Relaxed structures: InAs/In0.625Ga0.375As on In0.81Al0.19As(001)

Each layer is strained to the substrate's lattice, and an alloy is one quasirandom cell.

Bulk In0.625Ga0.375As, strained in its (001) plane (In0.625Ga0.375As), relaxed in r2SCAN+rVV10:
{"group": "Pm", "cell": {"a": 8.494, "b": 8.494, "c": 11.678, "beta": 90.0}, "sites": [["As", "1a", 0.2498, 0, 0.1872], ["As", "1a", 0.262, 0, 0.683], ["As", "1a", 0.7372, 0, 0.6963], ["As", "1a", 0.7502, 0, 0.1926], ["As", "1b", 0.2493, 0.5, 0.6738], ["As", "1b", 0.2634, 0.5, 0.1769], ["As", "1b", 0.7376, 0.5, 0.1823], ["As", "1b", 0.7495, 0.5, 0.6872], ["As", "2c", 0.5014, 0.2498, 0.4545], ["As", "2c", 0.5114, 0.2624, 0.9351], ["As", "2c", 0.9882, 0.2498, 0.9253], ["As", "2c", 0.9994, 0.2629, 0.4448], ["Ga", "1a", 0.5037, 0, 0.5687], ["Ga", "1b", 0.5031, 0.5, 0.5674], ["Ga", "1b", 0.5051, 0.5, 0.0574], ["Ga", "1b", 0.9961, 0.5, 0.5659], ["Ga", "2c", 0.7456, 0.2541, 0.8083], ["In", "1a", 0.5042, 0, 0.0584], ["In", "1a", 0.9956, 0, 0.5669], ["In", "1a", 0.9957, 0, 0.0578], ["In", "1b", 0.9963, 0.5, 0.0572], ["In", "2c", 0.2539, 0.2544, 0.8084], ["In", "2c", 0.255, 0.2546, 0.3163], ["In", "2c", 0.7457, 0.2546, 0.3178]]}

A superlattice of the two layers (48 As, 7 Ga and 41 In atoms), relaxed in r2SCAN:
96
Lattice="8.4938 0 0 0 8.4938 0 0 0 36.0525" pbc="T T T"
In 0.012 0 0.819
In 4.235 0 0.873
In 0.013 4.247 0.867
In 4.235 4.247 0.878
As 2.109 0 2.396
As 6.384 0 2.372
As 2.12 4.247 2.416
As 6.374 4.247 2.39
In 2.12 2.118 3.939
In 6.376 2.118 3.92
In 2.12 6.376 3.939
In 6.376 6.375 3.92
As 4.253 2.121 5.46
As 8.489 2.122 5.468
As 4.253 6.373 5.46
As 8.489 6.371 5.468
In 4.25 0 6.999
In 8.492 0 7.002
In 4.25 4.247 6.997
In 8.492 4.247 7.002
As 2.124 0 8.531
As 6.371 0 8.535
As 2.123 4.247 8.534
As 6.371 4.247 8.539
In 2.121 2.121 10.069
In 6.374 2.121 10.071
In 2.121 6.373 10.069
In 6.374 6.373 10.071
As 0.001 2.112 11.613
As 4.247 2.12 11.598
As 0.001 6.382 11.613
As 4.247 6.373 11.598
In 4.249 0 13.135
In 4.249 4.247 13.125
In 8.493 4.247 13.13
In -0.001 0 13.174
As 2.145 0 14.692
As 6.35 0 14.699
As 2.126 4.247 14.653
As 6.368 4.247 14.66
In 2.147 2.141 16.206
In 6.349 2.141 16.217
In 2.147 6.353 16.206
In 6.349 6.353 16.217
As 0.006 2.12 17.707
As 0.006 6.374 17.707
As 4.242 2.215 17.789
As 4.242 6.279 17.789
In 0.01 0 19.239
In 4.238 0 19.235
In 0.011 4.247 19.227
Ga 4.24 4.247 19.195
As 6.255 4.247 20.613
As 6.37 0 20.747
As 2.243 4.247 20.651
As 2.125 0 20.784
In 6.329 2.166 22.209
In 6.329 6.328 22.209
In 2.17 2.165 22.259
In 2.17 6.328 22.259
As 8.471 2.234 23.713
As 8.471 6.26 23.713
As 4.276 2.122 23.834
As 4.276 6.371 23.834
In 8.447 0 25.132
Ga 4.281 4.247 25.141
Ga 8.452 4.247 25.119
Ga 4.287 0 25.16
As 2.117 4.247 26.366
As 2.225 0 26.478
As 6.367 4.247 26.534
As 6.262 0 26.646
In 2.159 2.164 27.936
Ga 6.333 2.162 27.937
In 2.159 6.33 27.936
Ga 6.333 6.332 27.937
As 8.392 2.124 29.29
As 8.392 6.37 29.29
As 4.348 2.236 29.413
As 4.348 6.258 29.413
In 4.292 0 30.828
In 8.445 0 30.821
In 8.454 4.247 30.823
Ga 4.3 4.247 30.851
As 2.222 4.247 32.211
As 2.12 0 32.294
As 6.282 4.247 32.314
As 6.371 0 32.401
In 2.145 2.146 33.804
In 2.145 6.347 33.804
In 6.352 2.147 33.881
In 6.352 6.346 33.881
As 0.023 2.146 35.355
As 4.226 2.127 35.398
As 0.023 6.347 35.355
As 4.225 6.367 35.398
